Relaxed structures from a DFT study of Bi on Al's site in Al2O3 (R-3c)

They can include metastable forms, forms that only their symmetry keeps from distorting, and reference structures, such as a clean host or a free molecule. Many lattices were held, and may come from another functional. Learned potentials proposed many of the starting structures, and made any amorphous part.

A supercell with the defect (75 Al, 1 Bi and 114 O atoms, charge -2), relaxed in r2SCAN:
190
Lattice="4.7596 10.9917 -4.3321 7.1393 -9.6178 -4.3321 -11.8989 -1.374 -4.3321" pbc="T T T"
Al -0.02 -0.004 -11.09
Al -0.021 -2.734 -10.591
Al -2.381 1.349 -10.591
Al 2.371 1.365 -10.595
O -3.114 -5.395 -9.758
O -0.904 -4.172 -9.826
O -3.094 -2.876 -9.783
O 1.641 -2.856 -9.751
O 4.021 -1.255 -9.75
O -0.722 -1.241 -9.783
O -3.323 -0.005 -9.783
O 1.47 0 -9.758
O -0.695 1.303 -9.827
O -3.107 2.849 -9.751
O 6.189 0.009 -9.732
O 4.018 1.267 -9.748
O 1.651 2.832 -9.742
O -0.932 4.121 -9.747
O -3.141 5.356 -9.739
Al -4.758 -5.498 -8.904
Al 0.002 -5.484 -8.917
Al 2.38 -1.371 -8.904
Al 7.141 -1.37 -8.913
Al -4.762 2.747 -8.904
Al -0.012 2.743 -8.917
Al 4.755 2.743 -8.906
Al -2.451 6.845 -8.903
Al -2.38 -1.374 -8.749
Al -2.375 -4.133 -8.468
Al -4.771 0.001 -8.468
Al 0.006 0.009 -8.468
Al 9.519 0 -8.526
Al -4.762 -8.246 -8.418
Al 2.383 -4.114 -8.42
Al 4.762 -0.002 -8.417
Al -2.389 4.12 -8.42
Al 2.367 4.064 -8.424
Al -4.773 8.257 -8.418
O -1.518 -2.736 -7.776
O -3.991 -1.44 -7.776
O -1.631 0.054 -7.776
O -3.831 -9.623 -7.595
O -6.418 -8.354 -7.593
O -1.671 -8.349 -7.583
O -4.038 -6.773 -7.577
O 0.719 -6.745 -7.576
O -6.226 -5.514 -7.59
O -1.466 -5.508 -7.588
O 3.303 -5.472 -7.559
O -4.046 -4.27 -7.612
O 0.744 -4.246 -7.587
O 5.501 -4.216 -7.584
O -6.429 -2.643 -7.587
O 3.129 -2.635 -7.59
O 7.871 -2.64 -7.592
O 0.961 -1.369 -7.612
O 5.684 -1.381 -7.593
O 10.442 -1.37 -7.619
O -6.417 -0.1 -7.588
O 3.125 -0.111 -7.576
O 7.871 -0.114 -7.619
O -4.055 1.516 -7.612
O 0.742 1.484 -7.588
O 5.49 1.494 -7.595
O 10.244 1.484 -7.619
O 3.306 2.727 -7.582
O 8.057 2.746 -7.593
O -6.227 2.762 -7.577
O -1.455 2.767 -7.586
O -4.043 4.027 -7.59
O 0.721 3.995 -7.576
O 5.485 4.008 -7.578
O 3.103 5.531 -7.575
O -6.406 5.613 -7.594
O -1.673 5.596 -7.559
O -3.86 6.872 -7.584
O -6.41 8.136 -7.592
O -1.695 8.124 -7.571
O -4.032 9.733 -7.578
O 0.908 6.827 -7.517
Al -4.746 -2.75 -6.805
Al -0.005 -2.736 -6.805
Al 9.526 -2.729 -6.758
Al -2.388 1.363 -6.805
Al 7.152 1.359 -6.758
Al -7.137 -6.886 -6.736
Al -2.394 -6.872 -6.736
Al 2.366 -6.848 -6.719
Al 4.772 -2.737 -6.736
Al -7.134 1.387 -6.736
Al 2.388 1.362 -6.736
Al -4.775 5.501 -6.736
Al -0.012 5.473 -6.719
Al 4.752 5.481 -6.73
Al -2.389 9.631 -6.73
Al -0.01 -5.485 -6.267
Al 4.773 -5.497 -6.256
Al -7.125 -1.371 -6.267
Al 7.161 -1.363 -6.259
Al -0.004 2.734 -6.267
Al 4.771 2.744 -6.263
Al -9.522 2.76 -6.263
Al -2.386 6.882 -6.256
Al 7.131 6.858 -6.256
Al 2.384 -9.615 -6.221
Al -4.78 -5.482 -6.247
Al 2.377 -1.399 -6.246
Al -4.737 2.758 -6.246
Al 2.375 6.872 -6.221
Bi -2.38 -1.374 -5.522
O 6.358 0.121 -5.495
O 4.035 -9.713 -5.438
O 1.64 -8.133 -5.397
O 6.432 -8.112 -5.399
O -0.92 -6.878 -5.42
O 3.841 -6.86 -5.409
O -3.121 -5.689 -5.402
O 1.645 -5.626 -5.407
O 6.421 -5.603 -5.418
O -5.642 -4.072 -5.424
O -0.741 -3.996 -5.424
O 4.071 -4.025 -5.407
O -3.549 -3.179 -5.385
O 1.588 -2.85 -5.424
O -8.074 -2.734 -5.407
O 6.225 -2.742 -5.42
O -10.243 -1.476 -5.397
O -5.47 -1.482 -5.424
O -0.233 -1.485 -5.385
O 4.036 -1.494 -5.415
O -7.876 0.113 -5.421
O 1.727 0.142 -5.402
O -3.358 0.541 -5.385
O -10.431 1.382 -5.416
O -5.746 1.425 -5.402
O -0.929 1.356 -5.424
O 3.861 1.388 -5.41
O -7.892 2.649 -5.41
O 1.657 2.642 -5.421
O 6.404 2.647 -5.425
O -3.086 2.8 -5.424
O -5.484 4.242 -5.415
O -0.71 4.237 -5.407
O 4.033 4.22 -5.416
O -3.311 5.538 -5.407
O 1.464 5.486 -5.397
O 6.216 5.484 -5.418
O 4.037 6.729 -5.4
O -0.74 6.757 -5.41
O 6.417 8.347 -5.409
O 1.635 8.351 -5.438
O 3.849 9.606 -5.438
Al 4.762 -8.248 -4.581
Al 2.437 -4.171 -4.571
Al -9.521 0.006 -4.574
Al 4.769 -0.008 -4.586
Al 2.386 4.121 -4.574
Al -2.366 4.195 -4.571
Al 4.755 8.244 -4.581
Al -2.376 -4.249 -4.517
Al -4.872 0.06 -4.517
Al 0.108 0.067 -4.517
Al 2.375 -6.889 -4.086
Al -4.836 -2.837 -4.087
Al 0.115 -2.77 -4.087
Al 4.765 -2.755 -4.088
Al -7.183 1.413 -4.092
Al 2.436 1.392 -4.092
Al -2.418 1.484 -4.087
Al 0.018 5.501 -4.086
Al 4.759 5.499 -4.085
O 3.117 -5.405 -3.252
O 3.101 5.381 -3.263
O 0.951 -4.156 -3.239
O -1.554 -3.006 -3.195
O 3.129 -2.874 -3.227
O -4.206 -1.274 -3.195
O 0.773 -1.253 -3.185
O -6.281 0.042 -3.244
O 3.318 0.001 -3.244
O -1.379 0.157 -3.194
O -4.061 1.295 -3.185
O 0.797 1.296 -3.244
O -1.636 2.902 -3.239
O 3.124 2.873 -3.25
O 0.926 4.12 -3.246
Al -2.38 -1.374 -2.714
Al 2.405 -1.374 -2.386
Al 0.016 2.749 -2.397
Al 0 -0.005 -1.889
